Relaxed point defects in KYO2 (P63/mmc)

Each is one defect in a periodic cell, named by the atoms that it adds and removes. Nearby atoms may have rearranged, and its site needn't be the most stable one. Unless it was free, the lattice is the bulk crystal's, which may come from another functional.

Y in place of one O atom (K18O35Y19, charge -1, atomic moments summing to 2.9 μB), loosely relaxed in r2SCAN:
72
Lattice="10.3545 0 0 5.1772 8.9672 0 0 0 12.4228" pbc="T T T"
Y 5.183 2.991 0.021
Y 3.458 5.979 0.021
Y 6.907 5.978 0.021
Y 10.36 5.988 0.036
Y 8.643 8.963 0.035
Y 12.078 8.964 0.037
O 1.732 0.994 1.126
O 8.64 1 1.108
O 10.358 3.989 1.128
O 5.184 0.987 1.182
O 3.449 3.981 1.166
O 6.921 3.978 1.153
O 5.182 6.99 1.151
O 8.644 6.981 1.183
O 12.078 6.982 1.182
K 3.42 1.988 3.094
K 6.944 1.993 3.084
K 10.356 1.99 3.11
K 8.648 4.95 3.083
K 5.177 4.979 3.058
K 12.065 4.951 3.094
K 6.888 7.998 3.082
K 10.359 7.97 3.079
K 13.829 8 3.083
O 8.653 6.984 4.947
O 5.18 0.973 4.955
O 3.438 3.973 4.985
O 6.9 3.978 4.968
O 5.173 6.97 4.967
O 12.065 6.982 4.955
O 1.706 1.003 5.061
O 8.656 1.007 5.064
O 10.355 3.96 5.061
Y 5.176 2.987 6.114
Y 3.453 5.972 6.115
Y 6.903 5.974 6.105
Y 10.355 5.983 6.124
Y 8.637 8.959 6.124
Y 12.081 8.963 6.121
Y 8.585 3.021 6.232
Y 5.187 8.907 6.233
Y 1.759 3.005 6.26
O 3.554 1.969 7.278
O 6.806 1.97 7.269
O 5.178 4.978 7.267
O 8.59 5.092 7.265
O 12.115 5.077 7.279
O 6.984 7.874 7.265
O 13.742 7.891 7.271
O 10.36 7.969 7.357
Y 10.393 2.012 9.142
K 2.372 0.588 9.264
K 7.948 0.599 9.276
K 5.163 1.115 9.285
K 3.448 3.979 9.28
K 6.919 3.976 9.263
K 10.329 4.742 9.265
K 8.543 6.92 9.284
K 12.176 6.898 9.286
K 5.181 6.987 9.261
O 10.36 7.971 11.234
O 3.504 1.98 11.308
O 6.846 1.976 11.305
O 5.181 4.981 11.293
O 8.618 5.043 11.307
O 12.097 5.03 11.308
O 6.954 7.926 11.307
O 13.764 7.926 11.304
O 10.379 2.007 11.352
Y 1.753 3.002 12.392
Y 8.616 3.004 12.357
Y 5.186 8.945 12.354

Y in place of one O atom (K18O35Y19, charge -3, atomic moments summing to 2.8 μB), loosely relaxed in r2SCAN:
72
Lattice="10.3545 0 0 5.1772 8.9672 0 0 0 12.4228" pbc="T T T"
Y 5.18 2.99 0.042
Y 3.457 5.976 0.042
Y 6.907 5.978 0.038
Y 8.642 8.962 0.049
Y 12.075 8.961 0.041
Y 10.359 5.987 0.05
O 1.731 0.99 1.105
O 8.627 0.99 1.113
O 10.355 3.99 1.105
O 5.186 0.981 1.209
O 3.449 3.982 1.158
O 6.923 3.979 1.163
O 5.184 6.989 1.165
O 8.643 6.982 1.212
O 12.074 6.988 1.212
K 3.403 2.006 3.092
K 6.955 1.997 3.093
K 10.369 2 3.126
K 8.65 4.933 3.092
K 12.07 4.927 3.091
K 5.182 4.984 3.057
K 6.874 8.009 3.093
K 10.36 7.973 3.09
K 13.839 8.009 3.094
O 5.186 0.966 4.93
O 3.466 3.99 4.946
O 6.901 3.988 4.941
O 5.179 6.97 4.943
O 8.65 6.983 4.932
O 12.063 6.991 4.931
O 1.742 0.985 5.034
O 8.62 0.989 5.031
O 10.356 4.001 5.031
Y 6.909 0 6.127
Y 5.18 2.993 6.085
Y 3.459 5.972 6.087
Y 6.901 5.973 6.091
Y 10.357 5.973 6.117
Y 8.629 8.966 6.118
Y 1.738 2.993 6.324
Y 8.629 2.988 6.292
Y 5.18 8.962 6.293
O 3.596 1.951 7.255
O 6.767 1.966 7.268
O 5.183 4.981 7.252
O 8.586 5.105 7.269
O 12.12 5.121 7.256
O 6.992 7.866 7.271
O 13.72 7.86 7.269
O 10.357 7.969 7.36
Y 10.356 1.994 9.144
K 2.383 0.609 9.278
K 7.94 0.592 9.278
K 5.168 1.115 9.276
K 3.45 3.977 9.263
K 6.912 3.974 9.26
K 10.351 4.74 9.276
K 8.549 6.923 9.276
K 12.178 6.9 9.276
K 5.176 6.982 9.262
O 3.557 1.949 11.33
O 6.818 1.965 11.32
O 5.184 4.983 11.308
O 8.612 5.068 11.319
O 12.098 5.086 11.332
O 6.972 7.907 11.318
O 13.744 7.904 11.319
O 10.355 7.966 11.253
O 10.342 1.98 11.386
Y 1.746 2.998 12.286
Y 8.617 2.997 12.321
Y 5.181 8.95 12.324

Y in place of one O atom (K18O35Y19, charge +2, atomic moments summing to 0.7 μB), loosely relaxed in r2SCAN:
72
Lattice="10.3545 0 0 5.1772 8.9672 0 0 0 12.4228" pbc="T T T"
Y 8.546 3.03 0.015
Y 12.033 3.075 0.042
Y 15.418 8.955 0.043
O 1.637 1.037 1.11
O 5.082 1.048 1.085
O 8.571 1.024 1.12
O 3.402 4 1.112
O 6.813 4.035 1.117
O 10.298 4.009 1.123
O 5.137 6.999 1.104
O 8.527 7.022 1.082
O 12.004 7.013 1.127
K 3.399 2.014 3.069
K 6.864 1.994 3.07
K 10.33 2.002 3.129
K 5.129 5.014 3.088
K 8.605 5.013 3.071
K 12.042 5.002 3.103
K 6.854 7.996 3.07
K 10.321 7.989 3.055
K 13.766 7.992 3.105
O 5.172 0.998 4.988
O 3.43 3.977 5.04
O 6.906 3.986 4.99
O 5.175 7 5.048
O 8.619 6.981 4.991
O 12.07 6.983 5.017
O 1.683 1.019 5.089
O 8.674 1 5.09
O 10.377 3.943 5.087
Y 3.45 0.004 6.059
Y 5.174 3 6.137
Y 8.571 3.026 6.128
Y 6.898 -0.001 6.17
Y 1.783 3.016 6.216
Y 6.897 5.986 6.157
Y 10.357 5.983 6.159
Y 13.794 5.986 6.181
Y 5.178 8.909 6.221
O 3.501 1.972 7.338
O 6.911 2.023 7.274
O 5.193 4.97 7.312
O 8.613 4.963 7.273
O 12.077 5.017 7.316
O 10.332 7.979 7.318
O 13.775 7.951 7.32
O 6.946 7.953 7.366
K 8.733 8.957 9.084
K 6.925 4.038 9.249
K 8.387 0.856 9.303
K 5.481 1.651 9.304
K 3.373 4.089 9.284
K 10.378 4.201 9.297
K 8.437 6.434 9.308
K 5.07 6.963 9.285
K 12.01 7.018 9.276
Y 1.198 1.251 9.716
O 3.234 1.947 11.099
O 6.833 8.185 11.077
O 10.293 2.021 11.172
O 5.131 4.995 11.242
O 10.259 8.011 11.196
O 6.867 2.053 11.316
O 8.555 4.973 11.309
O 12.007 5.038 11.289
O 13.712 7.988 11.29
Y 3.364 0.044 12.4
Y 6.813 0.022 12.403
Y 5.121 3.038 12.418
Y 6.829 5.986 12.408
Y 10.288 6.029 12.413
Y 13.721 6.018 12.39

Y in place of one O atom (K18O35Y19, charge -2, atomic moments summing to 3.6 μB), relaxed in r2SCAN:
72
Lattice="10.3545 0 0 5.1772 8.9672 0 0 0 12.4228" pbc="T T T"
Y 5.179 2.989 0.026
Y 3.455 5.977 0.027
Y 6.905 5.977 0.026
Y 10.357 5.987 0.039
Y 8.64 8.961 0.041
Y 12.074 8.961 0.039
O 1.737 0.99 1.118
O 8.622 0.99 1.117
O 10.356 3.996 1.117
O 5.181 0.984 1.192
O 3.447 3.98 1.156
O 6.914 3.98 1.156
O 5.181 6.983 1.156
O 8.642 6.979 1.193
O 12.073 6.981 1.192
K 3.414 1.997 3.088
K 6.946 1.996 3.088
K 10.357 1.991 3.11
K 8.646 4.941 3.087
K 12.068 4.942 3.086
K 5.183 4.983 3.056
K 6.88 8.002 3.088
K 10.358 7.969 3.085
K 13.834 8.002 3.088
O 5.181 0.968 4.946
O 8.652 6.984 4.946
O 12.064 6.985 4.947
O 1.727 0.996 5.045
O 8.636 0.997 5.045
O 3.459 3.985 4.961
O 6.904 3.982 4.959
O 10.358 3.98 5.044
O 5.178 6.968 4.96
Y 5.181 2.99 6.099
Y 3.459 5.973 6.102
Y 6.904 5.973 6.102
Y 10.359 5.978 6.125
Y 8.634 8.964 6.125
Y 12.084 8.965 6.125
Y 1.746 2.997 6.269
Y 8.615 2.998 6.274
Y 5.182 8.943 6.272
O 3.575 1.966 7.268
O 6.786 1.967 7.269
O 5.182 4.979 7.267
O 8.593 5.096 7.272
O 12.122 5.095 7.27
O 6.988 7.875 7.272
O 13.73 7.876 7.27
O 10.358 7.969 7.358
Y 10.361 1.992 9.145
K 2.368 0.621 9.276
K 7.994 0.624 9.276
K 5.181 1.095 9.278
K 3.439 3.975 9.265
K 6.921 3.976 9.264
K 10.354 4.721 9.275
K 8.55 6.925 9.28
K 12.166 6.923 9.278
K 5.181 6.988 9.266
O 10.355 7.97 11.242
O 3.528 1.966 11.312
O 6.831 1.968 11.311
O 5.179 4.98 11.293
O 8.613 5.058 11.31
O 12.098 5.058 11.311
O 6.963 7.916 11.31
O 13.75 7.917 11.311
O 10.354 1.99 11.413
Y 1.743 2.997 12.333
Y 8.615 2.997 12.335
Y 5.18 8.949 12.337

Y in place of one O atom (K18O35Y19, charge -4, atomic moments summing to 2.1 μB), loosely relaxed in r2SCAN:
72
Lattice="10.3545 0 0 5.1772 8.9672 0 0 0 12.4228" pbc="T T T"
Y 5.179 2.988 0.043
Y 3.454 5.976 0.05
Y 6.904 5.978 0.043
Y 10.357 5.987 0.05
Y 8.64 8.957 0.051
Y 12.075 8.958 0.053
O 1.732 1 1.101
O 8.632 1.001 1.099
O 10.358 3.995 1.128
O 5.18 0.988 1.208
O 3.442 3.976 1.166
O 6.923 3.98 1.169
O 5.183 6.992 1.156
O 8.646 6.983 1.228
O 12.069 6.984 1.222
K 3.408 2.007 3.092
K 6.962 2.009 3.091
K 10.361 1.983 3.124
K 8.647 4.94 3.094
K 12.068 4.942 3.093
K 5.188 4.999 3.051
K 6.857 8.021 3.088
K 10.36 7.981 3.092
K 13.861 8.024 3.088
O 5.181 0.974 4.932
O 3.462 3.99 4.941
O 6.9 3.988 4.935
O 5.18 6.968 4.945
O 8.652 6.986 4.929
O 12.061 6.988 4.929
O 1.747 0.991 5.025
O 8.619 0.993 5.026
O 10.358 4.01 5.014
Y 3.449 0.003 6.122
Y 6.915 0.004 6.121
Y 5.18 2.992 6.082
Y 3.457 5.974 6.082
Y 6.9 5.974 6.086
Y 10.358 5.973 6.123
Y 1.728 2.989 6.29
Y 8.633 2.99 6.295
Y 5.182 8.959 6.353
O 5.18 4.976 7.25
O 3.592 1.963 7.272
O 6.769 1.964 7.27
O 8.583 5.107 7.272
O 12.13 5.109 7.271
O 7.019 7.851 7.267
O 13.696 7.853 7.264
O 10.355 7.969 7.362
Y 10.364 1.987 9.121
K 2.376 0.594 9.283
K 7.986 0.595 9.291
K 5.18 1.09 9.277
K 3.45 3.971 9.261
K 6.903 3.968 9.26
K 10.352 4.76 9.282
K 8.532 6.91 9.279
K 12.173 6.912 9.282
K 5.167 6.959 9.271
O 3.542 1.957 11.312
O 6.821 1.96 11.32
O 5.178 4.972 11.307
O 8.608 5.062 11.318
O 12.101 5.061 11.316
O 7.006 7.887 11.323
O 13.704 7.882 11.328
O 10.351 7.958 11.252
O 10.355 2.032 11.372
Y 5.182 8.953 12.246
Y 1.743 2.999 12.324
Y 8.619 3.001 12.324

Y in place of one K atom (K17O36Y19, charge +2), relaxed in r2SCAN:
72
Lattice="10.3545 0 0 5.1772 8.9672 0 0 0 12.4228" pbc="T T T"
Y 0 0.002 0.045
Y 8.631 2.988 0.045
Y 12.079 2.988 0.045
Y 10.356 5.998 0.027
Y 8.646 8.958 0.028
Y 12.063 8.958 0.029
O 5.178 0.993 1.145
O 3.468 3.995 1.134
O 6.889 3.996 1.134
O 5.178 6.957 1.134
O 8.633 6.977 1.145
O 12.077 6.977 1.145
O 1.53 1.11 1.444
O 8.822 1.108 1.443
O 10.355 3.757 1.446
K 3.532 2.029 3.095
K 6.821 2.029 3.096
Y 10.353 1.992 3.088
K 5.177 4.982 3.092
K 8.556 5.034 3.095
K 12.152 5.034 3.095
K 6.912 7.881 3.095
K 13.797 7.881 3.096
K 10.354 7.97 3.092
O 1.53 1.111 4.748
O 8.823 1.109 4.749
O 10.355 3.759 4.748
O 5.176 0.992 5.042
O 8.634 6.978 5.042
O 12.075 6.978 5.043
O 3.47 3.996 5.057
O 6.886 3.997 5.057
O 5.178 6.955 5.057
Y 0 0.001 6.148
Y 1.725 2.989 6.149
Y 8.63 2.989 6.148
Y 5.178 2.997 6.203
Y 3.459 5.975 6.202
Y 6.897 5.975 6.202
Y 10.355 5.996 6.161
Y 8.644 8.959 6.161
Y 12.066 8.961 6.158
O 3.412 1.959 7.287
O 6.943 1.959 7.287
O 10.355 1.993 7.284
O 8.678 4.963 7.288
O 12.032 4.965 7.287
O 6.912 8.023 7.288
O 10.355 7.971 7.289
O 13.796 8.023 7.287
O 5.178 4.982 7.373
K 1.704 1.011 9.305
K 5.178 1.002 9.304
K 8.652 1.01 9.305
K 3.419 3.967 9.303
K 6.937 3.967 9.304
K 10.355 3.96 9.305
K 5.177 7.014 9.304
K 8.624 6.972 9.303
K 12.085 6.973 9.304
O 5.177 4.982 11.234
O 3.411 1.961 11.326
O 6.943 1.96 11.327
O 10.355 1.993 11.33
O 8.677 4.962 11.326
O 12.033 4.963 11.326
O 6.91 8.022 11.326
O 10.354 7.97 11.321
O 13.798 8.022 11.327
Y 5.177 3.001 12.413
Y 3.462 5.973 12.413
Y 6.893 5.973 12.413

Y in place of one K atom (K17O36Y19, charge +1, atomic moments summing to 0.7 μB), loosely relaxed in r2SCAN:
72
Lattice="10.3545 0 0 5.1772 8.9672 0 0 0 12.4228" pbc="T T T"
Y 3.447 0 0.019
Y 6.915 0.003 0.022
Y 1.734 2.98 0.04
Y 8.619 2.974 0.037
Y 10.356 6.021 0.001
Y 15.527 8.966 0.012
O 5.176 0.992 1.126
O 3.48 4 1.118
O 6.879 3.997 1.12
O 5.176 6.955 1.126
O 8.632 6.978 1.143
O 12.079 6.977 1.14
O 8.704 1.006 1.24
O 1.607 1.034 1.291
O 10.357 3.782 1.43
K 3.517 2.019 3.094
K 6.866 2.01 3.094
Y 10.401 2.247 3.093
K 5.179 4.974 3.094
K 8.521 5.056 3.095
K 12.2 5.07 3.094
K 6.89 7.933 3.094
K 10.358 7.986 3.093
K 13.822 7.95 3.094
O 10.358 3.779 4.758
O 1.612 1.031 4.904
O 8.706 1.005 4.952
O 8.633 6.978 5.046
O 12.078 6.977 5.049
O 5.177 0.991 5.062
O 3.481 4 5.07
O 6.879 3.997 5.068
O 5.177 6.954 5.064
Y 3.446 0.001 6.171
Y 6.915 0.004 6.169
Y 1.735 2.981 6.151
Y 5.179 2.993 6.205
Y 8.62 2.976 6.152
Y 3.458 5.975 6.211
Y 6.897 5.975 6.208
Y 10.356 6.022 6.19
Y 5.175 8.964 6.18
O 3.418 1.974 7.314
O 6.933 1.977 7.321
O 10.356 2.007 7.306
O 8.675 4.961 7.293
O 12.034 4.962 7.296
O 6.916 7.988 7.332
O 10.347 7.955 7.316
O 13.793 7.984 7.341
O 5.179 4.98 7.383
K 1.709 1.003 9.306
K 5.175 0.987 9.306
K 8.647 1.005 9.307
K 3.422 3.973 9.304
K 6.934 3.973 9.305
K 10.354 3.963 9.305
K 5.178 6.999 9.305
K 8.624 6.972 9.307
K 12.08 6.971 9.307
O 5.177 4.981 11.227
O 3.417 1.974 11.299
O 6.931 1.977 11.291
O 10.356 2.006 11.306
O 8.674 4.96 11.319
O 12.034 4.961 11.316
O 6.913 7.99 11.283
O 10.345 7.956 11.298
O 13.792 7.984 11.272
Y 5.177 2.995 12.406
Y 3.458 5.975 12.401
Y 6.895 5.975 12.403

One K vacancy (K37O76Y38, charge -1), relaxed in r2SCAN:
151
Lattice="-3.4515 -5.9781 12.4228 -12.0802 -8.9672 0 1.7257 -14.9454 0" pbc="T T T"
Y -10.355 -23.894 0.022
Y -8.644 -20.932 0.021
Y -6.912 -17.939 0.002
Y -3.454 -17.934 0.004
Y -8.632 -14.944 0.004
Y -5.177 -14.948 0.003
Y -6.901 -11.954 0.004
Y -3.443 -11.962 0.004
Y 0.015 -11.965 0.022
Y -10.355 -11.946 0.004
Y -5.176 -8.968 0.004
Y -1.717 -8.972 0.005
Y -6.912 -5.983 0.004
Y -3.451 -5.977 0.008
Y 0.001 -5.976 0.004
Y -1.726 -2.979 0.005
O -10.354 -19.887 1.079
O -8.633 -16.94 1.146
O -1.726 -16.933 1.147
O -3.448 -13.952 1.147
O -0.035 -13.969 1.081
O -8.629 -10.954 1.147
O -10.32 -7.99 1.081
O -6.907 -7.973 1.147
O 0.004 -7.972 1.147
O -6.907 -19.929 1.151
O -5.179 -16.939 1.153
O -10.355 -13.947 1.153
O -6.903 -13.948 1.153
O -12.08 -10.955 1.152
O -5.176 -10.959 1.154
O -1.722 -10.962 1.152
O -3.451 -7.971 1.153
O -5.179 -4.981 1.153
O -1.725 -4.981 1.154
K -7.041 -21.932 3.105
K -8.708 -19.046 3.104
K -5.194 -18.939 3.105
K -10.354 -15.963 3.105
K -6.915 -15.958 3.105
K -3.433 -15.932 3.106
K 0.059 -15.816 3.107
K -5.157 -12.956 3.106
K -1.588 -12.965 3.106
K -12.079 -12.934 3.106
K -8.637 -12.933 3.106
K 0.079 -10.076 3.105
K -6.921 -9.953 3.106
K -3.436 -9.973 3.106
K -10.413 -9.838 3.106
K -5.198 -6.975 3.107
K -1.715 -6.992 3.106
K -3.442 -3.967 3.107
O -12.114 -22.937 5.132
O -8.595 -22.937 5.13
O -10.355 -19.888 5.129
O -6.907 -19.929 5.058
O -3.453 -19.926 5.058
O -12.076 -16.94 5.064
O -8.632 -16.941 5.064
O -5.178 -16.939 5.058
O -1.726 -16.934 5.065
O -3.448 -13.951 5.064
O -10.354 -13.948 5.058
O -6.903 -13.949 5.059
O -12.08 -10.956 5.06
O -8.629 -10.955 5.065
O -5.176 -10.96 5.059
O -1.722 -10.962 5.059
O -6.907 -7.974 5.065
O -3.452 -7.972 5.059
O -1.725 -4.981 5.059
Y -10.355 -23.895 6.19
Y -12.065 -20.932 6.189
Y -8.644 -20.933 6.188
Y -5.186 -20.929 6.207
Y -10.354 -17.935 6.232
Y -6.911 -17.94 6.207
Y -3.453 -17.935 6.209
Y 0 -17.925 6.208
Y -12.08 -14.943 6.208
Y -8.631 -14.946 6.207
Y -5.176 -14.949 6.208
Y -1.726 -14.946 6.233
Y -6.901 -11.954 6.208
Y -3.442 -11.961 6.207
Y -10.355 -11.946 6.208
Y -8.63 -8.967 6.233
Y -5.176 -8.968 6.208
Y -1.717 -8.972 6.207
Y -3.452 -5.978 6.205
O -12.08 -24.922 7.377
O -10.354 -21.919 7.368
O -6.893 -21.913 7.376
O -12.091 -18.926 7.376
O -8.618 -18.926 7.376
O -5.177 -18.933 7.355
O -1.727 -18.933 7.358
O -10.354 -15.926 7.371
O -6.905 -15.94 7.357
O -3.466 -15.95 7.371
O -12.081 -12.953 7.356
O -8.626 -12.952 7.358
O -5.178 -12.954 7.358
O -1.736 -12.945 7.376
O -10.355 -9.976 7.377
O -6.889 -9.972 7.373
O -3.451 -9.963 7.357
O -5.176 -6.974 7.357
O -1.726 -6.973 7.356
K -10.357 -25.905 9.317
K -12.076 -22.911 9.311
K -8.636 -22.918 9.316
K -13.805 -19.922 9.315
K -10.355 -19.929 9.316
K -6.909 -19.928 9.31
K -3.452 -19.926 9.317
K -12.082 -16.938 9.317
K -8.622 -16.937 9.322
K -5.18 -16.942 9.32
K -1.727 -16.945 9.323
K -6.901 -13.95 9.319
K -13.808 -13.946 9.317
K -10.351 -13.942 9.312
K -3.459 -13.944 9.317
K -8.629 -10.964 9.324
K -5.172 -10.959 9.319
K -6.901 -7.973 9.317
K -3.451 -7.97 9.318
O -12.069 -24.902 11.257
O -8.628 -24.91 11.279
O -13.807 -21.903 11.264
O -10.357 -21.917 11.276
O -6.918 -21.929 11.264
O -12.078 -18.929 11.278
O -8.63 -18.933 11.278
O -5.188 -18.924 11.257
O -1.726 -18.931 11.264
O -13.808 -15.953 11.257
O -10.34 -15.948 11.263
O -6.902 -15.941 11.278
O -3.464 -15.936 11.258
O -8.626 -12.952 11.276
O -5.179 -12.95 11.277
O -12.07 -12.946 11.257
O -6.904 -9.965 11.277
O -3.453 -9.962 11.278
O -5.176 -6.987 11.257
Y -13.806 -23.913 12.4
Y -5.177 -20.923 12.401
Y -12.081 -14.944 12.401
